Relaxed structures: amorphous Ge31In13Te33Se23

A learned potential made each cell by melting and quenching, and DFT then relaxed it at 0 K.

A cell of the glass, with its volume free (Ge30In12Se22Te32), relaxed in r2SCAN+rVV10:
96
Lattice="14.2009 0 0 0 14.2009 0 0 0 14.2009" pbc="T T T"
Te 3.598 1.276 0.2
Te 13.791 2.846 0.204
Te 2.674 5.386 0.199
Se 9.173 9.63 0.167
Se 5.593 7.879 0.399
In 11.695 4.952 0.749
Te 9.841 2.461 0.851
Se 1.607 9.59 1.081
Te 5.504 11.861 1.059
Ge 4.489 3.654 1.39
Se 12.358 8.005 1.392
Ge 13.453 11.005 1.673
Se 0.547 13.204 1.778
Ge 10.127 8.498 2
In 2.839 11.925 1.975
Te 8.783 6.199 2.18
Ge 8.918 11.8 2.314
Te 6.43 0.744 2.43
Te 11.29 13.096 2.459
Ge 3.454 7.605 2.722
Te 2.321 2.597 2.794
In 11.216 2.088 3.337
Te 12.615 4.586 3.367
Se 5.159 5.714 3.43
Se 9.858 9.983 3.848
Ge 8.044 13.604 4.05
In 4.144 0.93 4.098
Ge 7.074 3.196 4.256
Ge 7.148 6.911 4.266
Se 4.361 9.338 4.41
Se 13.538 1.262 4.51
Ge 7.111 9.586 4.482
Te 1.453 6.984 4.603
Se 3.037 12.758 4.587
In 0.371 13.035 4.568
Ge 3.545 4.543 5.108
Se 11.162 7.09 5.214
Te 13.765 10.371 5.229
Te 9.183 1.577 5.311
Se 8.128 5.243 5.774
Te 6.295 12.704 5.789
Se 5.249 2.576 5.905
Ge 3.082 8.323 6.145
Ge 12.583 5.386 6.302
Se 10.67 12.486 6.472
Ge 13.042 1.78 6.911
Ge 11.852 10.475 6.993
Ge 10.522 8.298 7.14
Te 7.884 9.07 7.108
Te 4.171 6.168 7.338
Te 1.296 3.177 7.356
In 8.327 11.865 7.464
Se 14.033 7.075 7.594
Te 0.056 13.606 7.66
In 6.789 5.29 8.055
Te 2.608 9.952 8.113
Te 10.773 4.623 8.275
In 10.343 0.784 8.372
Te 4.087 14.129 8.535
Ge 1.675 1.013 8.892
Ge 1.564 5.475 9.007
Se 7.493 2.932 9.057
Ge 10.348 7.043 9.419
Ge 12.131 10.731 9.538
Se 8.02 13.391 9.605
Ge 12.773 3.123 9.714
Ge 12.851 7.004 9.708
Ge 4.202 8.431 9.766
In 5.333 1.989 10.126
Te 7.187 6.865 10.338
Se 11.897 13.047 10.322
Te 3.672 4.159 10.596
Te 9.781 9.847 10.563
Se 13.921 5.079 10.851
Te 13.76 9.177 11.017
Ge 9.687 12.436 11.037
Te 5.861 10.379 11.105
In 4.28 12.758 11.099
Ge 8.398 4.5 11.189
Te 0.593 1.206 11.259
Te 10.69 2.237 11.298
Se 2.643 7.901 11.692
Te 1.784 12.17 12.137
Te 5.759 0.535 12.511
Te 10.729 6.074 12.527
In 2.118 3.094 12.732
Ge 4.746 6.132 12.661
In 11.479 8.866 13.096
Ge 2.626 9.885 13.097
Se 9.132 13.14 13.239
Se 12.733 11.402 13.422
Ge 11.777 1.502 13.528
Te 6.861 4.289 13.484
Ge 5.01 9.945 13.59
Ge 7.938 6.925 13.775
Ge 11.394 13.281 14.06

A cell of the glass, with its volume free (Ge31In14Se23Te33), relaxed in r2SCAN+rVV10:
101
Lattice="14.6025 0 0 0 14.6025 0 0 0 14.6025" pbc="T T T"
Se 5.854 2.983 0.088
Te 12.255 5.861 0.052
Se 14.47 13.586 0.32
Ge 8.057 10.416 0.439
Ge 8.218 14.264 0.448
In 7.92 5.911 0.642
Ge 4.278 8.188 0.664
In 2.311 12.594 0.685
Te 9.877 12.223 0.75
Te 9.575 8.326 1.075
In 0.526 8.734 1.283
Te 0.936 3.67 1.696
Ge 11.489 3.343 1.934
Se 3.094 0.16 1.968
Te 11.687 0.593 1.973
Se 6.349 10.778 2.07
In 0.18 0.807 2.233
Te 8.781 3.652 2.158
Ge 4.414 5.202 2.515
Te 2.223 10.58 2.605
Te 7.286 0.413 2.76
Se 13.559 7.363 2.975
In 13.808 11.781 3.006
Te 6.426 6.889 3.085
Ge 0.418 5.619 3.543
Ge 7.264 12.504 3.523
Se 4.931 3.205 3.814
Te 2.755 6.802 4.017
Ge 10.658 0.31 4.337
Te 11.899 4.036 4.472
Ge 8.395 9.19 4.617
In 7.792 4.883 4.663
Ge 9.492 12.72 4.652
Se 10.808 10.687 4.801
Te 0.519 14.526 4.882
Te 5.111 12.7 5.01
Te 9.834 6.945 5.077
Te 0.171 4.051 5.647
Ge 12.652 14.159 5.644
Te -0.001 10.322 5.767
Ge 4.532 3.927 6.046
Ge 2.488 5.189 6.135
Ge 2.091 12.018 6.152
In 10.526 2.37 6.296
Se 7.925 2.726 6.253
Ge 12.494 11.711 6.302
Se 6.001 5.713 6.733
Se 7.134 9.2 6.755
Ge 5.454 10.991 6.976
Te 8.595 13.62 7.003
Se 3.345 9.869 7.197
Te 12.986 7.585 7.298
Te 3.83 1.929 7.494
Se 12.424 0.93 7.64
Ge 10.475 7.053 7.698
Te 1.577 13.488 8.398
In 7.63 4.452 8.453
Te 2.773 6.21 8.496
Te 10.471 4.594 8.586
Te 11.633 11.303 8.689
Ge 8.814 8.742 8.921
Ge 8.189 11.566 8.869
In 14.536 6.205 9.104
Se 5.779 11.998 9.099
In 10.656 14.092 9.208
Ge 6.913 0.982 9.45
Ge 2.936 10.76 9.61
Ge 3.421 3.497 9.709
Se 7.254 7.065 9.81
Se 0.605 9.77 9.773
In 14.178 12.176 9.77
Se 9.285 1.68 9.915
Te 14.488 3.522 10.13
Te 6.086 3.394 10.566
Te 3.764 8.359 11.047
Se 9.001 12.649 10.989
Ge 12.012 3.057 11.24
Te 10.927 7.867 11.157
Te 12.658 13.68 11.563
Se 14.492 6.928 11.652
Ge 7.596 14.576 11.692
Ge 1.419 4.956 12.021
Te 2.647 1.377 12.106
Ge 8.232 7.316 12.077
Ge 11.143 5.308 12.244
Ge 1.279 9.036 12.167
Te 7.036 10.167 12.634
Te 3.106 11.932 12.673
In 0.113 0.532 12.764
Se 8.85 4.861 12.769
Ge 4.464 9.703 13.196
Te 9.286 1.228 13.288
Se 12.976 2.461 13.55
Se 5.672 6.499 13.821
In 11.771 8.541 13.782
Te 6.092 13.416 13.763
Ge 14.422 4.385 13.964
In 4.278 0.984 14.391
Se 13.556 10.224 14.398
Ge 4.096 4.638 14.499
Se 2.086 7.125 14.569

A cell of the glass, with its volume free (Ge31In12Se23Te33), relaxed in r2SCAN+rVV10:
99
Lattice="14.4647 0 0 0 14.4647 0 0 0 14.4647" pbc="T T T"
Ge 13.816 12.661 0.306
Te 5.941 0.46 0.378
Ge 9.126 12.424 0.449
In 10.634 2.245 0.614
Se 13.301 2.378 0.691
Te 10.734 10.381 0.674
Te 1.891 13.585 0.835
Te 7.425 7.798 1.088
Se 14.292 10.221 1.108
In 8.107 5.064 1.224
Ge 2.341 10.912 1.292
Se 13.427 6.799 1.83
Ge 5.107 6.468 2.046
Te 5.895 11.082 1.963
Se 10.603 4.891 2.133
Ge 1.304 6.983 2.073
Se 12.534 13.589 2.349
Ge 7.645 13.172 2.41
In 13.643 4.3 2.517
Se 1.871 4.716 2.738
Te 9.063 1.503 2.908
Se 6.231 4.465 2.949
In 11.437 11.227 3.202
Te 1.878 0.38 3.598
Se 9.987 8.119 3.825
Te 1.895 11.022 4.029
Te 5.3 0.279 4.08
Ge 13.722 0.321 4.121
Ge 10.026 3.695 4.111
Ge 1.864 8.339 4.092
In 4.626 11.985 4.369
Te 9.171 12.178 4.601
Ge 10.495 0.08 4.75
Se 13.171 9.998 4.719
Te 12.644 2.822 4.786
Ge 3.37 4.879 5
Te 4.143 7.554 4.992
Te 7.978 7.38 5.262
Ge 11.634 8.415 5.469
Ge 8.037 4.6 5.57
Se 12.771 6.386 5.949
Ge 0.47 7.381 5.987
Te 1.776 1.662 6.317
Te 6.237 10.856 6.338
Te 13.109 13.498 6.344
In 4.621 1.285 6.579
Te 9.074 1.348 6.684
Se 1.49 5.305 6.683
Te 5.225 3.969 7.278
Se 2.628 12.309 7.3
Ge 7.693 13.424 7.305
Ge 0.932 13.939 7.517
Se 10.815 9.254 7.585
Te 9.662 4.785 7.831
Ge 4.604 9.382 7.843
Se 6.082 7.333 7.972
In 8.815 7.477 8.137
Ge 2.943 6.917 8.189
Te 0.758 8.812 8.227
Se 5.893 0.277 8.678
Ge 10.873 0.526 8.755
Ge 8.065 2.954 9.13
In 12.635 8.191 9.313
In 4.105 12.944 9.349
Te 9.367 12.693 9.392
Te 0.599 2.938 9.577
Ge 0.525 0.349 9.8
Ge 4.4 3.989 9.792
Te 12.48 5.496 9.975
Ge 13.873 11.654 10.027
Se 2.801 5.661 10.328
Te 5.449 10.679 10.266
Se 9.897 1.997 10.589
Ge 6.174 7.219 10.638
Te 8.726 8.075 10.95
Ge 2.773 2.455 10.955
Te 6.618 4.53 11.062
Ge 3.328 9.157 11.121
Se 2.619 14.431 11.051
Te 13.037 13.95 11.222
Te 11.986 10.087 11.358
Ge 10.025 5.608 11.59
In 8.571 14.213 11.711
Te 1.548 11.239 11.839
Te 5.951 0.796 12.081
Se 0.686 7.185 12.321
Ge 13.295 5.5 12.568
Ge 13.881 2.921 12.702
Te 7.622 11.556 12.966
In 14.132 9.485 13.067
Ge 5.966 7.346 13.288
Te 2.014 2.974 13.389
Se 11.366 6.614 13.435
Te 8.65 3.433 13.523
Se 4.165 9.123 13.545
Se 10.377 14.18 13.718
Ge 5.194 12.432 14.047
Se 4.586 5.408 14.068
In 2.572 7.084 14.227

A cell of the glass, with its volume free (Ge31In14Se23Te33), relaxed in r2SCAN+rVV10:
101
Lattice="14.5524 0 0 0 14.5524 0 0 0 14.5524" pbc="T T T"
Ge 10.43 0.049 0.014
Se 2.028 10.007 0.066
In 4.646 1.855 0.383
Te 3.959 6.914 0.372
Se 13.846 4.278 0.789
In 12.357 8.673 0.848
In 7.437 13.285 0.882
Ge 9.986 5.458 1.031
Se 8.096 7.242 1.14
Te 6.266 10.739 1.067
Se 10.23 1.956 1.541
In 3.59 11.554 1.534
In 12.826 1.939 1.564
Se 9.832 12.812 1.829
Se 2.548 13.903 2.005
Te 2.697 3.07 2.141
Te 6.527 0.977 2.292
Se 13.996 7.461 2.508
In 0.863 9.634 2.473
Se 13.745 11.722 2.53
Ge 3.402 5.713 2.747
Se 10.712 9.426 2.873
Ge 7.506 6.698 3.39
Te 5.807 4.779 3.59
Se 3.238 9.904 3.623
In 0.755 13.503 3.799
Ge 5.074 13.849 3.987
Ge 9.649 14.292 3.965
Te 13.356 0.903 4.166
In 11.572 7.204 4.23
Ge 12.308 10.734 4.269
Se 9.391 5.676 4.38
Se 6.834 8.734 4.438
Ge 0.622 3.014 4.806
Te 12.852 4.506 4.861
Te 7.42 13.154 5.248
Se 4.519 1.378 5.296
Ge 4.005 11.431 5.484
Te 11.027 12.51 5.624
Se 8.146 2.518 5.656
Ge 4.812 7.349 5.658
Te 2.391 5.332 5.811
Se 0.753 8.333 5.809
Ge 13.522 9.93 6.307
Te 1.637 12.529 6.275
Ge 8.326 7.985 6.4
Ge 14.245 6.113 6.656
Ge 6.626 0.835 6.783
Te 11.742 8.116 6.906
In 2.93 0.456 7.179
Se 0.808 2.123 7.37
Te 6.454 6.209 7.515
Te 4.065 9.452 7.525
Se 7.637 10.138 7.623
Ge 9.219 2.823 7.698
Te 11.468 1.402 7.87
Ge 2.238 4.055 8.04
Te 10.234 5.199 8.126
Ge 9.959 10.78 8.209
In 1.626 8.266 8.417
Ge 12.678 3.856 8.644
Te 13.162 11.706 8.559
Se 4.319 3.293 8.714
Se 9.086 13.139 9.109
Ge 6.257 8.424 9.159
Te 4.414 13.916 9.246
Te 1.081 5.704 9.733
Te 7.787 2.385 9.817
Ge 0.579 14.036 9.83
Ge 0.296 10.182 9.872
Ge 10.457 0.454 10.24
Se 11.768 7.847 10.614
Ge 9.78 9.287 10.55
In 3.769 1.641 10.775
Se 8.207 7.309 10.778
In 9.394 4.566 10.896
Te 12.686 13.422 10.897
Se 1.076 1.751 11.078
Te 4.345 7.406 11.163
Te 5.605 11.098 11.186
Te 1.774 11.885 11.228
Te 12.101 3.382 11.334
In 7.994 12.516 11.392
Ge 13.517 9.096 11.636
Ge 6.461 7.275 12.646
Te 5.034 3.511 12.651
Ge 2.968 5.522 12.753
Te 0.442 7.344 12.891
In 12.944 5.431 13.041
Te 9.321 10.475 13.026
Te 7.831 0.199 13.08
Ge 6.755 9.74 13.079
Te 3.476 14.348 13.33
Ge 1.242 1.325 13.49
Te 8.835 3.984 13.61
Te 12.837 10.813 13.566
Ge 0.781 12.092 13.85
Se 10.988 7.023 13.884
Te 13.476 0.163 14.034
Ge 1.524 3.717 14.381
Ge 6.51 5.495 14.534

A cell of the glass, with its volume free (Ge31In12Se23Te33), relaxed in r2SCAN+rVV10:
99
Lattice="14.3975 0 0 0 14.3975 0 0 0 14.3975" pbc="T T T"
Se 8.331 10.441 0.403
Se 10.802 6.631 0.847
Se 13.489 3.852 0.909
Ge 2.398 10.544 0.91
Te 3.194 3.237 1.086
Se 1.855 12.983 1.088
Te 12.147 10.587 1.165
Ge 6.369 11.361 1.346
Ge 5.292 4.768 1.466
Ge 6.571 13.821 1.526
Ge 8.823 5.39 1.578
Te 0.547 7.385 1.608
In 8.997 2.625 1.953
Se 8.948 14.164 2.033
Ge 0.468 2.274 2.282
In 10.364 8.681 2.593
Te 12.794 0.297 2.658
In 12.235 5.203 2.886
Te 4.413 6.797 2.942
Ge 0.39 12.994 2.907
Te 6.519 3.226 3.273
Ge 13.542 10.89 3.435
Se 8.349 6.837 3.463
Te 6.271 10.235 3.694
Te 5.336 0.115 3.779
Se 10.852 3.029 3.766
Ge 14.072 8.473 3.804
Te 2.866 10.45 4.121
Te 9.043 10.752 4.146
Te 0.074 3.931 4.401
Se 11.96 7.445 4.408
In 2.379 5.605 4.562
Ge 6.472 5.728 4.702
Se 1.483 14.165 4.69
Ge 3.54 12.888 4.776
Se 11.925 11.288 5.113
In 11.811 13.944 5.301
Se 9.263 14.378 5.572
Ge 9.106 2.498 5.726
Te 0.963 7.69 5.989
Te 3.709 3.778 6.193
Ge 8.418 8.911 6.288
Te 5.09 7.832 6.5
Ge 2.572 9.84 6.772
Se 0.413 11.251 6.814
Se 8.416 5.309 6.923
Te 13.22 1.014 7.216
Ge 11.113 2.677 7.384
Te 4.069 12.854 7.361
Te 6.534 1.842 7.453
Te 12.524 4.871 7.464
Se 10.67 8.63 7.498
Ge 1.336 13.473 7.602
Ge 4.861 5.474 7.754
Te 7.35 10.935 8.029
In 8.614 14.086 8.424
Ge 7.001 4.224 8.546
In 10.328 6.192 8.528
Se 11.255 12.394 8.526
Ge 5.642 9.018 8.896
Ge 4.315 0.954 8.977
In 13.483 11.078 9.109
Se 1.595 2.974 9.178
Se 3.188 6.478 9.266
In 9.857 10.364 9.272
Ge 0.902 5.292 9.565
Te 10.219 2.009 9.862
Te 13.473 8.386 10
Ge 12.805 0.062 10.175
Te 0.796 12.987 10.34
Te 7.156 7.447 10.376
Te 3.904 10.467 10.44
Ge 0.034 2.006 10.689
Se 5.157 13.808 10.662
Ge 8.064 3.46 10.791
Te 9.657 5.663 11.25
In 4.895 6.003 11.319
Ge 1.986 8.542 11.275
Te 12.901 4.177 11.406
Te 4.739 3.235 11.529
Ge 6.859 0.689 11.875
Se 8.515 13.158 11.919
Te 10.546 10.16 11.984
Ge 11.873 7.756 12.143
Ge 7.866 10.726 12.418
Te 0.93 5.513 12.485
Ge 5.379 9.389 12.538
Se 1.251 1.482 12.747
Ge 2.551 3.415 12.966
Te 0.886 10.433 12.975
Te 12.561 14.138 13.239
Te 3.5 7.318 13.379
In 12.135 2.481 13.574
Se 9.491 2.5 13.723
In 9.822 14.213 13.918
Ge 13.543 8.745 14.12
Se 4.58 11.295 14.083
Se 5.859 0.853 14.212
Te 6.91 5.903 14.167

A cell of the glass, with its volume free (Ge31In14Se23Te33), relaxed in r2SCAN+rVV10:
101
Lattice="14.5488 0 0 0 14.5488 0 0 0 14.5488" pbc="T T T"
Ge 3.912 4.647 0.015
Te 0.35 7.777 0.165
Te 9.723 13.827 0.219
Te 10.711 7.714 0.299
Ge 13.8 4.162 0.574
Te 13.682 1.407 0.787
Ge 1.364 10.744 1.041
Se 7.764 10.051 1.083
In 7.783 4.467 1.214
Se 1.792 13.273 1.208
In 10.921 1.514 1.489
Se 1.527 4.028 1.596
Se 3.799 6.999 1.638
Ge 12.844 8.54 1.686
Ge 5.104 1.07 1.763
Te 12.861 11.114 1.815
Se 5.351 13.239 1.798
Ge 1.556 6.35 2.034
In 7.92 12.453 1.985
Se 7.308 1.96 2.207
Ge 5.02 5.017 2.696
Te 7.397 6.594 3.021
Te 11.536 5.227 3.054
Se 3.49 1.797 3.365
In 13.711 1.272 3.607
Te 2.67 9.964 3.607
In 2.644 12.761 3.695
Ge 12.849 7.335 3.847
Se 9.976 9.347 3.891
Ge 11.16 11.613 4.01
Se 0.608 6.736 4.207
Te 10.861 1.277 4.294
Te 8.172 12.987 4.671
Te 0.029 13.423 4.868
Se 4.261 5.157 5.002
Te 0.349 3.018 5.393
In 11.221 3.911 5.433
Ge 4.436 1.084 5.472
Ge 6.297 6.258 5.499
Te 5.729 9 5.451
Se 4.404 13.271 5.536
In 8.198 10.381 5.6
Ge 11.495 8.315 5.781
Ge 1.134 9.213 5.823
Se 12.714 10.515 5.799
Se 6.534 2.034 5.888
Ge 0.639 0.711 6.713
Se 10.899 13.43 6.913
Se 8.906 4.018 6.952
Te 2.592 7.19 7.144
Ge 2.871 1.494 7.363
Se 12.538 4.263 7.644
Ge 7.754 6.206 7.613
Te 2.15 11.28 7.674
In 4.21 9.304 7.905
Ge 11.707 11.37 7.905
Te 9.51 9.712 8.073
Te 2.005 3.719 8.391
Se 7.422 13.824 8.351
In 6.337 1.929 8.52
Te 13.368 8.245 8.481
Se 13.711 0.303 8.573
Ge 10.476 4.144 8.801
Ge 9.708 14.254 8.791
Te 5.736 4.959 8.954
Ge 0.945 6.719 9.315
Te 4.047 0.468 9.444
Ge 0.335 10.248 9.364
Ge 10.181 1.94 9.867
Ge 13.811 2.412 9.946
Ge 6.177 12.063 9.92
Ge 8.511 11.074 10.187
In 13.285 12.384 10.158
Te 9.877 6.149 10.343
Te 5.551 8.917 10.321
Ge 3.245 2.997 10.727
Te 10.305 12.874 10.929
Se 1.287 8.657 10.974
Te 7.832 2.048 11.09
In 7.475 4.913 11.216
Se 13.352 5.137 11.302
Se 11.846 1.531 11.452
Te 2.276 12.525 11.506
In 3.447 9.966 11.832
Te 1.098 1.753 11.912
Te 8.875 9.188 12.003
Te 12.746 9.895 12.242
Te 2.581 5.597 12.381
Te 6.541 12.738 12.577
Se 13.377 13.34 12.659
In 12.637 7.119 12.773
Ge 0.419 4.168 12.852
Ge 0.28 11.559 13.259
Ge 6.58 10.042 13.466
Te 6.479 5.912 13.665
Te 4.256 1.545 13.939
Ge 10.495 10.337 13.943
In 3.9 12.971 13.968
Ge 7.907 1.315 14.197
Te 9.916 3.43 14.25
Se 3.698 10.209 14.439
